Relaxed point defects in Li3Ga2N3 (R-3m)

Each is one defect in a periodic cell, named by the atoms that it adds and removes. Nearby atoms may have rearranged, and its site needn't be the most stable one. Unless it was free, the lattice is the bulk crystal's, which may come from another functional.

One interstitial N atom (Ga18Li27N28, charge -3), loosely relaxed in r2SCAN:
73
Lattice="-1.6412 -4.7378 8.2135 -3.2824 -3.7902 -8.2135 4.9236 -8.528 0" pbc="T T T"
Ga -1.663 -6.627 -6.183
Ga 0.155 -9.566 -6.127
N -1.645 -8.526 -5.68
N -3.298 -5.663 -5.643
Ga 1.756 -12.175 -5.474
N -0.248 -11.432 -5.27
Li 0.033 -7.451 -4.177
Li -1.094 -4.842 -4.094
Li 1.185 -10.177 -3.947
N 1.578 -12.22 -2.786
N 3.164 -9.476 -2.794
N -1.546 -6.634 -2.76
N 1.65 -6.598 -2.575
N -0.021 -9.467 -2.538
N 0.049 -3.823 -2.522
Ga -3.284 -5.645 -2.27
Ga -1.67 -8.515 -2.173
Ga -1.658 -2.837 -2.237
Ga -0.046 -11.386 -2.04
Ga 1.629 -8.486 -2.046
Ga 0.031 -5.702 -1.948
Li 0.049 -15.191 -0.639
Li 1.63 -12.325 -0.606
Li 3.28 -9.467 -0.605
Li -3.302 -9.41 -0.598
Li -1.71 -6.653 -0.598
Li -0.033 -9.458 -0.517
Li -1.567 -12.369 -0.387
Li 1.72 -6.676 -0.39
N -3.242 -5.655 -0.416
Li -0.07 -3.753 -0.438
N -3.281 -11.354 0.011
N 0.007 -11.366 -0.013
N 3.244 -11.35 -0.043
N -1.68 -8.507 -0.026
N 1.64 -8.539 -0.015
N -0.015 -5.698 0.011
Li 1.63 -10.418 0.447
Li -1.666 -10.401 0.47
Li -0.032 -7.572 0.469
Li -3.474 -7.47 0.478
Li -1.811 -4.833 0.516
Li 1.664 -4.753 0.51
Li -0.004 -1.705 0.513
Li 0.237 -13.571 0.648
Li 3.662 -7.633 0.645
N 0.217 -15.286 1.741
Ga -0.018 -11.384 1.996
Ga 3.246 -11.351 1.967
Ga -1.644 -8.528 2.004
Ga 1.645 -8.506 1.997
Ga -0.018 -5.671 2.031
N -1.635 -10.426 2.547
N 0.005 -7.586 2.547
N 1.607 -10.403 2.568
N -1.67 -4.736 2.574
Ga 1.569 -14.384 2.751
N -0.074 -13.022 2.939
N -2.899 -7.805 3.218
Li 1.544 -6.731 4.039
Li -0.182 -3.688 3.96
Li 1.467 -12.029 4.086
Li 0.096 -9.536 4.097
Li 2.947 -9.466 4.089
Li -1.279 -7.06 4.121
N 3.22 -11.337 5.346
N 0.046 -5.773 5.455
N 1.613 -8.557 5.64
Ga -1.679 -4.762 5.943
Ga 1.657 -10.434 6.235
Ga 0.026 -7.606 6.267
N -1.65 -4.79 7.797
N 1.642 -10.426 8.181

One interstitial N atom (Ga18Li27N28, charge +2, atomic moments summing to 0.7 μB), loosely relaxed in r2SCAN:
73
Lattice="-1.6412 -4.7378 8.2135 -3.2824 -3.7902 -8.2135 4.9236 -8.528 0" pbc="T T T"
N -3.26 -4.083 -7.702
Ga -1.558 -6.625 -6.212
Ga 0.032 -9.469 -6.15
N -1.601 -8.521 -5.62
N 0.013 -11.375 -5.546
N -3.212 -5.796 -5.458
Ga 1.684 -12.366 -5.243
Li -2.792 -7.466 -4.218
Li -1.627 -10.415 -4.112
Li 0.053 -7.614 -4.083
Li -1.149 -4.979 -4.074
Li 1.626 -9.991 -4.003
N 1.64 -12.276 -2.779
N 3.248 -9.462 -2.683
N 0.023 -3.815 -2.65
N 0.033 -9.436 -2.593
N -1.596 -6.622 -2.645
N 1.621 -6.627 -2.59
Ga -3.25 -5.648 -2.259
Ga 0.005 -11.349 -2.087
Ga -1.628 -2.845 -2.119
Ga -1.628 -8.514 -2.049
Ga 1.668 -8.491 -1.965
Ga 0.024 -5.696 -1.959
Li 0.063 -14.933 -0.731
Li -3.33 -9.455 -0.613
Li 3.36 -9.487 -0.598
Li -1.622 -12.315 -0.506
Li 1.657 -12.331 -0.515
Li 0.028 -9.471 -0.485
Li -1.698 -6.609 -0.499
Li -0.003 -3.777 -0.536
Li 1.678 -6.636 -0.409
N -1.6 -14.226 0.014
N 1.647 -14.198 0.028
N 0.023 -11.365 -0.042
N -1.678 -8.515 -0.04
N 1.705 -8.527 0.024
N 0.005 -5.677 0.029
N -1.618 -2.844 -0.039
Li -1.65 -10.406 0.394
Li 0.032 -13.266 0.523
Li 1.726 -10.433 0.483
Li 0 -7.571 0.47
Li -1.629 -4.711 0.501
Li 1.651 -4.727 0.492
Li -3.333 -7.555 0.584
Li 3.357 -7.586 0.599
Li -0.034 -2.109 0.717
Ga 0.003 -11.345 1.945
Ga -1.638 -8.552 1.949
Ga 1.653 -8.531 2.033
Ga 1.655 -14.201 2.107
Ga 0.022 -5.691 2.073
Ga 3.284 -11.391 2.243
N 0.01 -13.225 2.638
N -1.597 -10.414 2.576
N 1.626 -10.424 2.629
N -0.005 -7.604 2.579
N -3.219 -7.585 2.669
N -1.615 -4.765 2.764
Li -1.597 -7.051 3.988
Li 1.178 -12.061 4.062
Li -0.022 -9.422 4.067
Li 2.82 -9.577 4.2
Ga -1.663 -4.669 5.228
N 3.245 -11.24 5.444
N 0.006 -5.663 5.53
N 1.63 -8.525 5.606
Ga 0 -7.569 6.136
Ga 1.585 -10.422 6.198
N 3.287 -12.958 7.69
N -0.013 -7.553 8.186

One interstitial N atom (Ga18Li27N28, charge -2, atomic moments summing to 0.7 μB), loosely relaxed in r2SCAN:
73
Lattice="-1.6412 -4.7378 8.2135 -3.2824 -3.7902 -8.2135 4.9236 -8.528 0" pbc="T T T"
Ga 0.121 -9.542 -6.179
Ga -1.653 -6.629 -6.192
Ga 1.741 -12.191 -5.676
N -1.637 -8.531 -5.674
N -3.287 -5.659 -5.645
N -0.155 -11.414 -5.319
Li 0.019 -7.522 -4.152
Li -1.209 -4.825 -4.09
Li 1.292 -10.234 -3.908
N 1.588 -12.242 -2.7
N 3.185 -9.476 -2.708
N -1.575 -6.641 -2.725
N 1.637 -6.617 -2.586
N -0.013 -9.473 -2.533
N 0.026 -3.809 -2.545
Ga -3.29 -5.656 -2.218
Ga -1.666 -2.833 -2.175
Ga -1.66 -8.521 -2.125
Ga -0.036 -11.388 -2.018
Ga 1.635 -8.495 -2.023
Ga 0.021 -5.693 -1.976
Li 0.027 -15.181 -0.594
Li 1.642 -12.32 -0.587
Li 3.281 -9.481 -0.588
Li -3.297 -9.445 -0.579
Li -1.679 -6.642 -0.575
Li -0.021 -9.466 -0.495
Li -0.062 -3.759 -0.451
Li -1.606 -12.345 -0.417
Li 1.68 -6.656 -0.419
N -3.24 -5.665 -0.34
N -3.285 -11.353 0.002
N 0.002 -11.384 0.019
N 3.254 -11.358 -0.021
N -1.669 -8.514 -0.009
N 1.652 -8.527 0.018
N -0.019 -5.696 0.002
Li -3.389 -7.526 0.414
Li -1.659 -10.409 0.486
Li 1.635 -10.421 0.47
Li -0.021 -7.576 0.486
Li -1.774 -4.811 0.515
Li 1.644 -4.742 0.496
Li -0.005 -1.749 0.511
Li 0.156 -13.455 0.556
Li 3.528 -7.621 0.554
N 0.198 -15.272 1.518
Ga -0.008 -11.379 2.026
Ga 3.263 -11.36 1.98
Ga -1.634 -8.533 2.023
Ga 1.649 -8.516 2.025
Ga -0.01 -5.68 2.022
Ga 1.576 -14.361 2.548
N -1.636 -10.429 2.575
N 1.628 -10.414 2.595
N 0.01 -7.585 2.575
N -1.667 -4.748 2.571
N -0.043 -13.103 2.895
N -2.987 -7.753 3.145
Li -0.139 -3.716 3.998
Li 1.509 -12.091 4.113
Li 0.064 -9.51 4.113
Li 3.026 -9.472 4.115
Li -1.351 -6.967 4.124
Li 1.602 -6.678 4.062
N 3.23 -11.344 5.397
N 0.039 -5.745 5.486
N 1.623 -8.536 5.627
Ga -1.675 -4.755 5.993
Ga 1.636 -10.423 6.21
Ga 0.014 -7.601 6.237
N -1.641 -4.792 7.868
N 1.6 -10.401 8.153

One interstitial Li atom (Ga18Li28N27, charge +1), loosely relaxed in r2SCAN:
73
Lattice="-1.6412 -4.7378 8.2135 -3.2824 -3.7902 -8.2135 4.9236 -8.528 0" pbc="T T T"
N 0.003 -9.479 -8.2
N -1.639 -6.634 -8.197
Ga 1.667 -12.311 -6.187
Ga 0.018 -9.474 -6.18
Ga -1.639 -6.632 -6.175
N 0.004 -11.378 -5.61
N -1.633 -8.531 -5.615
N -3.273 -5.686 -5.615
Li -3.234 -7.606 -4.126
Li -0.077 -7.535 -4.086
Li -1.584 -4.766 -4.124
Li 1.105 -10.687 -4.04
N 1.617 -12.293 -2.612
N -0.005 -9.504 -2.595
N -1.632 -6.642 -2.626
N 1.652 -6.629 -2.599
N 0.01 -3.78 -2.605
N 3.277 -9.472 -2.477
Ga -3.29 -5.68 -2.112
Ga -0.033 -11.389 -1.963
Ga -1.642 -8.546 -2.041
Ga 1.63 -8.527 -2.019
Ga 0.012 -5.681 -2.044
Ga -1.643 -2.848 -2.027
Li 0 -15.169 -0.512
Li 1.647 -12.313 -0.508
Li -3.282 -9.486 -0.482
Li 0.002 -9.476 -0.468
Li 3.282 -9.474 -0.477
Li -1.633 -6.64 -0.54
Li 1.641 -6.64 -0.474
Li 0.011 -3.784 -0.484
Li -1.657 -12.318 -0.435
N -3.275 -5.686 -0.104
N 0 -11.377 0.023
N -4.912 -8.525 0.004
N -1.636 -8.531 -0.011
N 1.636 -8.529 0.016
N 0.006 -5.689 -0.015
N -1.638 -2.852 0.005
Li -0.012 -13.262 0.438
Li -3.271 -7.606 0.429
Li -1.605 -4.731 0.413
Li -1.634 -10.419 0.506
Li 1.649 -10.43 0.499
Li 0 -7.58 0.484
Li 3.291 -7.587 0.496
Li 1.642 -4.746 0.499
Li 0 -1.891 0.492
Ga 1.667 -14.203 1.793
Ga 0.007 -11.39 2.046
Ga 3.297 -11.389 2.023
Ga -1.638 -8.52 2.02
Ga 1.646 -8.533 2.029
Ga 0.004 -5.685 2.008
N 0.064 -13.307 2.58
N -1.635 -10.422 2.603
N 1.653 -10.43 2.612
N 0.013 -7.582 2.603
N -3.26 -7.522 2.572
N -1.666 -4.777 2.574
Li 1.571 -14.368 3.919
Li 1.654 -11.883 4.143
Li 0.002 -9.489 4.112
Li 3.251 -9.492 4.087
Li -1.163 -6.853 4.126
Li 1.623 -6.628 4.108
N 3.256 -11.368 5.598
N 1.634 -8.531 5.641
N -0.004 -5.707 5.607
Ga 1.635 -10.405 6.228
Ga 0.015 -7.596 6.236
Ga -1.638 -4.738 6.181

One interstitial Ga atom (Ga19Li27N27, charge +3), loosely relaxed in r2SCAN:
73
Lattice="-1.6412 -4.7378 8.2135 -3.2824 -3.7902 -8.2135 4.9236 -8.528 0" pbc="T T T"
N -1.639 -6.638 -8.181
N 0.007 -9.476 -8.149
Ga 1.642 -12.322 -6.169
Ga -1.641 -6.636 -6.19
Ga 0.009 -9.495 -6.148
N -0.002 -11.391 -5.598
N -1.644 -8.533 -5.591
N -3.273 -5.694 -5.612
Li -1.652 -10.416 -4.082
Li -3.091 -7.626 -4.131
Li -0.174 -7.484 -4.072
Li -1.507 -4.894 -4.131
Li 1.023 -10.776 -3.992
N -1.618 -6.651 -2.653
N 1.599 -12.279 -2.624
N -0.014 -9.516 -2.58
N 1.664 -6.612 -2.58
N 0.026 -3.784 -2.606
N 3.277 -9.478 -2.542
Ga -3.301 -5.68 -2.216
Ga -1.641 -8.559 -2.033
Ga 1.563 -8.49 -1.997
Ga 0.024 -5.679 -2.034
Ga -1.641 -2.924 -2.031
Ga -0.05 -11.389 -1.924
Li -1.628 -6.648 -0.582
Li -0.017 -15.17 -0.533
Li 1.634 -12.303 -0.532
Li -3.28 -9.511 -0.47
Li 3.28 -9.479 -0.487
Li 0.031 -3.779 -0.469
Li -1.669 -12.308 -0.387
Li -0.006 -9.485 -0.439
Li 1.643 -6.632 -0.44
N -3.281 -5.689 -0.243
N -4.919 -8.53 -0.004
N -1.644 -8.531 0.011
N 1.644 -8.534 0
N -0.002 -5.688 0.009
N -1.64 -2.851 -0.004
N -0.001 -11.383 0.066
Li -3.278 -7.637 0.349
Li -1.59 -4.719 0.328
Li -0.031 -13.253 0.39
Li -1.636 -10.418 0.529
Li 1.652 -10.434 0.501
Li -0.004 -7.581 0.475
Li 3.294 -7.59 0.5
Li 1.637 -4.752 0.528
Li -0.006 -1.894 0.495
Ga 1.672 -14.221 1.549
Ga 3.283 -11.376 2.043
Ga -1.624 -8.518 2.023
Ga 1.643 -8.532 2.024
Ga -0.004 -5.708 2.019
Ga 0.019 -11.373 2.067
N 0.158 -13.36 2.613
N -1.641 -10.424 2.624
N 1.656 -10.415 2.616
N 0.017 -7.593 2.606
N -3.268 -7.425 2.595
N -1.769 -4.832 2.602
Ga 1.63 -14.227 3.827
Li -0.01 -9.474 4.137
Li 3.187 -9.432 4.102
Li 1.637 -11.632 4.214
Li -1.033 -6.977 4.185
N 3.223 -11.362 5.589
N 0.004 -5.72 5.607
N 1.635 -8.531 5.661
Ga -1.575 -4.705 6.182
Ga 1.627 -10.381 6.287
Ga 0.031 -7.604 6.275

One interstitial Ga atom (Ga19Li27N27, charge +1), loosely relaxed in r2SCAN:
73
Lattice="-1.6412 -4.7378 8.2135 -3.2824 -3.7902 -8.2135 4.9236 -8.528 0" pbc="T T T"
Ga 1.686 -12.286 -6.219
Ga 0.046 -9.46 -6.202
Ga -1.606 -6.607 -6.19
N -0.007 -11.374 -5.814
N -1.593 -8.508 -5.617
N -3.255 -5.666 -5.63
Ga 1.976 -10.091 -4.137
Li -3.186 -7.639 -4.135
Li -0.095 -7.48 -4.088
Li -1.54 -4.777 -4.136
Li 0.21 -11.681 -3.995
N 3.323 -9.427 -2.565
N -1.602 -6.601 -2.615
N 1.687 -6.584 -2.604
N 0.043 -3.753 -2.612
N 1.621 -12.335 -2.501
N -0.016 -9.428 -2.526
Ga -1.623 -8.486 -2.001
Ga 1.633 -8.462 -1.988
Ga -3.245 -5.675 -2.026
Ga 0.047 -5.651 -2.045
Ga -1.625 -2.848 -2.041
Ga 0.038 -11.289 -1.843
Li 0.033 -15.134 -0.493
Li 1.684 -12.317 -0.459
Li -3.237 -9.454 -0.488
Li 3.317 -9.448 -0.508
Li -1.591 -6.612 -0.498
Li 1.69 -6.586 -0.485
Li 0.058 -3.754 -0.514
Li -1.61 -12.286 -0.444
Li 0.017 -9.411 -0.419
N -1.594 -14.169 -0.018
N -3.238 -11.34 -0.003
N -4.876 -8.508 -0.03
N -1.607 -8.498 0.01
N 1.665 -8.502 -0.015
N -3.23 -5.673 -0.017
N 0.053 -5.654 -0.02
N -1.596 -2.822 -0.03
N 0.039 -11.33 0.073
Li 3.313 -7.561 0.446
Li -1.567 -4.722 0.413
Li 0.047 -13.236 0.493
Li -1.608 -10.393 0.519
Li 1.689 -10.398 0.478
Li -3.237 -7.569 0.458
Li 0.042 -7.537 0.477
Li 1.686 -4.705 0.477
Li 0.047 -1.862 0.454
Ga 1.753 -14.187 1.939
Ga 3.343 -11.386 1.939
Ga -1.578 -8.507 2.022
Ga 1.663 -8.524 2.011
Ga 0.05 -5.662 1.988
Ga 0.055 -11.323 2.077
N 0.088 -13.222 2.535
N -3.198 -7.559 2.546
N -1.604 -10.4 2.624
N 1.729 -10.418 2.609
N 0.051 -7.551 2.607
N -1.572 -4.718 2.564
Li 3.334 -10.148 4.024
Li 1.707 -12.228 4.117
Li -0.004 -9.413 4.128
Li -1.491 -6.662 4.084
Li 1.407 -6.42 4.117
N 3.314 -11.355 5.602
N 1.732 -8.448 5.612
N 0.035 -5.652 5.586
Ga 1.685 -10.359 6.187
Ga 0.056 -7.546 6.184
Ga -1.59 -4.708 6.175

One interstitial Ga atom (Ga19Li27N27, charge +2, atomic moments summing to 0.8 μB), loosely relaxed in r2SCAN:
73
Lattice="-1.6412 -4.7378 8.2135 -3.2824 -3.7902 -8.2135 4.9236 -8.528 0" pbc="T T T"
Ga 1.666 -12.308 -6.232
Ga 0.02 -9.464 -6.206
Ga -1.612 -6.608 -6.196
N 0.012 -11.366 -5.772
N -1.596 -8.505 -5.609
N -3.257 -5.668 -5.639
Ga 2.094 -10.062 -4.17
Li -3.175 -7.649 -4.144
Li -0.118 -7.47 -4.082
Li -1.534 -4.818 -4.13
Li 0.122 -11.702 -3.962
N 3.265 -9.456 -2.638
N -1.6 -6.605 -2.617
N 1.695 -6.583 -2.602
N 0.058 -3.756 -2.619
N 1.615 -12.291 -2.544
N 0.006 -9.449 -2.533
Ga -3.243 -5.663 -2.057
Ga -1.615 -8.491 -2.002
Ga 1.604 -8.443 -1.971
Ga 0.052 -5.655 -2.044
Ga -1.608 -2.88 -2.037
Ga 0.034 -11.287 -1.81
Li 0.027 -15.136 -0.517
Li 1.682 -12.306 -0.456
Li -3.241 -9.454 -0.494
Li 3.299 -9.455 -0.52
Li -1.592 -6.613 -0.508
Li 1.692 -6.583 -0.474
Li 0.071 -3.755 -0.515
Li -1.609 -12.287 -0.429
Li 0.015 -9.417 -0.388
N -4.893 -8.511 -0.057
N -1.592 -14.171 -0.005
N -3.235 -11.338 -0.002
N -1.618 -8.494 0.029
N 1.667 -8.504 0
N -3.232 -5.664 -0.048
N 0.056 -5.656 -0.026
N -1.596 -2.82 -0.049
N 0.041 -11.345 0.115
Li -3.257 -7.562 0.444
Li 3.314 -7.561 0.445
Li -1.554 -4.716 0.382
Li 0.047 -1.866 0.436
Li 0.046 -13.256 0.498
Li -1.611 -10.393 0.537
Li 1.69 -10.399 0.499
Li 0.037 -7.538 0.485
Li 1.686 -4.702 0.471
Ga 1.804 -14.161 1.881
Ga 3.35 -11.389 1.924
Ga -1.601 -8.493 2.043
Ga 1.659 -8.525 2.03
Ga 0.056 -5.657 1.971
Ga 0.053 -11.333 2.114
N 0.108 -13.306 2.606
N -1.612 -10.397 2.636
N 1.734 -10.431 2.613
N -3.268 -7.499 2.589
N 0.039 -7.545 2.611
N -1.557 -4.711 2.555
Li 3.358 -10.166 4.007
Li 1.712 -12.168 4.126
Li -0.023 -9.41 4.138
Li -1.416 -6.665 4.087
Li 1.396 -6.392 4.106
N 3.305 -11.353 5.593
N 1.745 -8.444 5.627
N 0.038 -5.655 5.582
Ga -1.589 -4.707 6.146
Ga 1.683 -10.348 6.189
Ga 0.07 -7.551 6.19

N in place of one Li atom (Ga18Li26N28, charge +2), loosely relaxed in r2SCAN:
72
Lattice="-1.6412 -4.7378 8.2135 -3.2824 -3.7902 -8.2135 4.9236 -8.528 0" pbc="T T T"
Ga 1.672 -12.313 -6.255
Ga -0.019 -9.531 -6.2
Ga -1.641 -6.645 -6.204
N 0.051 -11.411 -5.553
N -1.634 -8.546 -5.603
N -3.247 -5.666 -5.588
Li 1.691 -10.466 -4.176
Li 0.346 -13.129 -4.064
Li -0.199 -7.643 -4.052
Li -1.638 -4.8 -4.124
Li -1.694 -10.372 -4.01
Li -3.198 -7.678 -4.016
N 1.642 -12.323 -2.567
N -0.004 -9.478 -2.571
N 3.282 -9.529 -2.567
N -1.647 -6.647 -2.596
N -0.013 -3.813 -2.569
N 1.616 -6.616 -2.542
Ga 1.679 -8.519 -2.268
Ga 0 -11.373 -2.066
Ga -1.641 -2.865 -2.067
Ga -1.641 -8.531 -1.996
Ga -3.267 -5.694 -1.997
Ga -0.018 -5.715 -2.004
Li 0.007 -15.179 -0.507
Li -1.651 -12.341 -0.493
Li 1.637 -12.313 -0.455
Li 0.066 -9.481 -0.491
Li 3.238 -9.493 -0.499
Li -3.306 -9.446 -0.524
Li -1.65 -6.658 -0.485
Li 1.642 -6.685 -0.497
Li 0.006 -3.816 -0.487
N -1.644 -8.535 -0.001
N -3.275 -5.695 0.009
N 0.005 -5.72 0.012
N 3.273 -5.713 0.001
N 1.637 -2.846 0.008
N -0.001 -11.382 0.071
N 1.65 -8.564 0.119
N -1.638 -2.865 0.072
Li 0.014 -13.353 0.435
Li -1.666 -10.383 0.409
Li -0.027 -7.611 0.44
Li 3.326 -7.604 0.416
Li -1.65 -4.824 0.444
Li 0.025 -1.854 0.397
Li -3.284 -7.567 0.469
Li 1.645 -4.766 0.468
Li 1.651 -10.448 0.629
Ga -0.369 -11.609 1.936
Ga -1.258 -3.082 1.929
Ga -1.667 -8.523 1.992
Ga 1.66 -8.219 1.976
Ga 0.028 -5.739 2.024
Ga 1.643 -14.197 2.054
N -0.052 -13.358 2.587
N -1.668 -10.411 2.632
N -3.28 -7.58 2.597
N -1.582 -4.828 2.592
N -0.021 -7.625 2.657
N 1.648 -10.641 2.896
N 1.649 -11.405 3.747
Li -1.684 -6.542 4.1
Li -0.332 -9.274 4.165
N 1.634 -8.51 5.645
N 0.004 -5.68 5.613
N 3.309 -11.336 5.661
Ga -1.674 -4.716 6.108
Ga 1.642 -10.426 6.173
Ga -0.015 -7.57 6.191
N -1.642 -4.739 8.184

N in place of one Li atom (Ga18Li26N28, charge +4), loosely relaxed in r2SCAN:
72
Lattice="-1.6412 -4.7378 8.2135 -3.2824 -3.7902 -8.2135 4.9236 -8.528 0" pbc="T T T"
N -1.623 -6.634 -8.183
Ga -0.044 -9.485 -6.266
Ga -1.638 -6.689 -6.176
Ga 1.622 -12.306 -6.105
N -0.03 -11.351 -5.659
N -1.643 -8.564 -5.607
N -3.257 -5.701 -5.636
Li -1.483 -4.823 -4.345
Li 1.129 -10.366 -4.197
Li -2.997 -8.014 -4.066
Li -0.361 -7.91 -4.042
N 1.58 -12.284 -3.116
N 3.288 -9.448 -2.774
N -1.647 -6.675 -2.671
N 1.663 -6.646 -2.737
N 0.032 -3.764 -2.67
N -0.036 -9.49 -2.618
Ga -3.288 -5.612 -2.558
Ga -1.71 -2.874 -2.554
Ga 0.062 -11.406 -2.262
Ga 0.007 -5.69 -2.16
Ga 1.594 -8.551 -2.078
Ga -1.655 -8.556 -1.92
Li 0.071 -15.015 -0.621
Li 3.192 -9.611 -0.619
Li -1.716 -6.442 -0.623
Li -0.202 -3.821 -0.623
Li -1.482 -12.347 -0.512
Li 0.104 -9.6 -0.51
Li 1.649 -6.637 -0.493
N 1.644 -13.674 -0.421
N 1.659 -12.329 -0.358
N 2.817 -11.643 -0.422
Li -3.275 -9.48 -0.362
N 0.464 -11.639 -0.31
N -1.594 -14.2 -0.045
N 1.654 -8.575 -0.044
N -1.63 -8.543 0.03
N -0.04 -5.661 -0.049
Li -0.032 -7.579 0.373
Li 3.338 -7.611 0.396
Li 1.625 -4.709 0.374
Li -1.535 -10.485 0.631
Li -3.282 -7.499 0.59
Li -0.068 -1.934 0.591
Li -1.74 -4.679 0.737
Li 0.132 -13.237 0.768
Li 1.684 -10.554 0.769
Ga 1.63 -8.483 1.946
Ga 0.032 -5.703 1.943
Ga -1.589 -8.501 2.034
N -1.646 -10.419 2.607
N -3.255 -7.593 2.576
N 0.032 -7.56 2.605
N -1.581 -4.771 2.732
N -0.038 -13.308 2.755
N 1.658 -10.366 2.755
Ga 1.66 -14.244 2.949
Ga -0.02 -11.358 2.986
Ga 3.318 -11.37 2.956
Li 2.981 -9.056 4.013
Li -1.126 -6.669 4.146
Li 1.569 -6.591 4.082
Li 0.109 -8.999 4.166
Li 1.65 -12.33 4.587
N 3.261 -11.389 5.435
N 1.635 -8.49 5.595
N 0.04 -5.71 5.61
Ga 1.637 -10.373 6.132
Ga -1.579 -4.774 6.192
Ga 0.016 -7.557 6.294
N -1.631 -4.743 8.174

N in place of one Li atom (Ga18Li26N28, charge -2), relaxed in r2SCAN:
72
Lattice="-1.6412 -4.7378 8.2135 -3.2824 -3.7902 -8.2135 4.9236 -8.528 0" pbc="T T T"
Ga 0.082 -9.475 -6.208
Ga 1.658 -12.329 -6.125
Ga -1.62 -6.675 -6.141
N 0.014 -11.384 -5.685
N -1.607 -8.571 -5.643
N -3.267 -5.725 -5.615
Li 1.955 -10.396 -4.161
Li -0.001 -7.758 -4.083
Li -1.649 -4.76 -4.054
Li -3.293 -7.368 -3.992
N 1.718 -12.363 -3.001
N -0.05 -9.39 -2.717
N 3.269 -9.515 -2.585
N -1.694 -6.594 -2.557
N 1.642 -6.637 -2.573
N -0.057 -3.773 -2.556
Ga 0.024 -11.387 -2.495
Ga -0.013 -5.685 -2.068
Ga 1.621 -8.556 -2.044
Ga -1.657 -8.498 -2.031
Ga -3.316 -5.48 -1.9
Ga -1.824 -2.923 -1.91
N 0.536 -11.693 -0.747
Li 0.02 -15.169 -0.469
Li -1.498 -12.215 -0.548
Li -0.024 -9.654 -0.546
Li -3.272 -9.485 -0.519
Li 3.297 -9.496 -0.468
Li -1.631 -6.656 -0.482
Li 1.654 -6.645 -0.5
Li 0.023 -3.795 -0.48
N -1.594 -14.197 -0.021
N -3.265 -11.37 -0.001
N 1.647 -8.586 -0.021
N -4.91 -8.54 0.006
N -1.636 -8.547 -0.001
N -3.248 -5.809 0.038
N 0.011 -5.695 -0.014
N -1.52 -2.817 0.035
Li 0.19 -13.14 0.338
Li 1.625 -10.665 0.324
Li -1.757 -4.675 0.346
N -0.217 -11.25 0.43
Li -3.264 -7.642 0.515
Li 0.021 -7.649 0.457
Li 3.298 -7.593 0.474
Li 1.71 -4.727 0.456
Li 0.061 -1.886 0.514
Li -1.742 -10.367 0.625
Ga 1.671 -14.213 1.993
Ga 3.297 -11.401 1.992
Ga 1.677 -8.608 2.004
Ga -0.016 -5.676 1.974
Ga -1.6 -8.529 2.073
Ga 0.036 -11.392 2.267
N -3.243 -7.575 2.596
N 0.049 -7.591 2.57
N -1.632 -4.747 2.599
N 0.057 -13.339 2.739
N -1.668 -10.411 2.707
N 1.733 -10.443 2.742
Li 1.411 -6.515 4.042
Li 1.739 -12.37 4.124
Li 3.404 -9.76 4.053
Li 0.133 -9.386 4.133
Li -1.815 -6.719 4.214
N 1.537 -8.532 5.49
N 3.307 -11.343 5.63
N -0.019 -5.679 5.621
Ga 1.651 -10.397 6.168
Ga -0.036 -7.587 6.185
Ga -1.652 -4.735 6.199

N in place of one Li atom (Ga18Li26N28, charge -4), loosely relaxed in r2SCAN:
72
Lattice="-1.6412 -4.7378 8.2135 -3.2824 -3.7902 -8.2135 4.9236 -8.528 0" pbc="T T T"
N 1.598 -12.352 -7.981
N 0.012 -9.492 -8.036
Ga -1.641 -6.648 -6.252
Ga 1.601 -12.39 -6.124
Ga -0.018 -9.519 -6.124
N -1.661 -8.505 -5.548
N -3.31 -5.796 -5.46
N 0.003 -11.377 -5.419
Li 0.094 -12.937 -4.081
Li 1.784 -10.814 -4.133
Li -1.538 -10.372 -4.064
Li -1.711 -4.742 -4.091
Li -2.918 -7.355 -4.048
Li -0.393 -7.412 -4.027
Ga 1.81 -8.45 -3.132
N 3.27 -9.68 -2.762
N -0.035 -9.427 -2.754
N 1.66 -12.373 -2.711
N 1.406 -6.576 -2.646
N 0.021 -3.793 -2.621
N -1.661 -6.628 -2.53
N 0.206 -15.127 -2.399
Ga 0.008 -11.349 -2.111
Ga -1.66 -8.564 -1.986
Ga -0.058 -5.649 -1.951
Ga -1.66 -2.89 -1.99
Ga -3.236 -5.638 -1.894
Li -1.583 -12.513 -0.669
Li 0.257 -9.414 -0.711
Li 3.265 -9.319 -0.701
Li 1.783 -6.719 -0.665
Li -3.502 -9.435 -0.555
Li -0.086 -15.223 -0.495
Li -0.008 -3.752 -0.462
Li 1.616 -12.291 -0.446
Li -1.663 -6.614 -0.359
N 0.011 -11.372 -0.245
N -1.671 -2.866 -0.116
N -1.653 -8.542 0.001
N -0.013 -5.654 0.043
N 1.681 -8.457 0.083
N 1.653 -14.18 0.156
Li -1.49 -10.52 0.445
Li 0.046 -7.584 0.426
Li 1.666 -10.428 0.538
Li 1.673 -4.794 0.473
Li -0.025 -13.146 0.628
Li -3.349 -7.596 0.565
Li 3.302 -7.585 0.559
Li -1.635 -4.611 0.639
Li -0.25 -1.928 0.642
Ga -1.62 -8.625 1.986
Ga 1.653 -8.427 1.966
Ga 0.036 -5.732 2.069
Ga 1.649 -14.254 2.163
N 1.622 -10.214 2.456
N -0.05 -7.606 2.627
N -1.627 -10.501 2.654
N -3.247 -7.673 2.684
N -1.562 -4.904 2.689
N -0.057 -13.4 2.762
Ga 3.054 -11.466 2.797
Ga 0.231 -11.436 2.889
Li -0.056 -9.078 4.13
Li -1.773 -7.005 4.076
N 1.727 -12.022 4.181
Ga -1.835 -4.624 5.179
Ga 1.662 -10.623 5.496
N 1.6 -8.587 5.477
N -0.013 -5.68 5.564
Ga 0.008 -7.557 6.178
N 0.007 -7.593 8.197
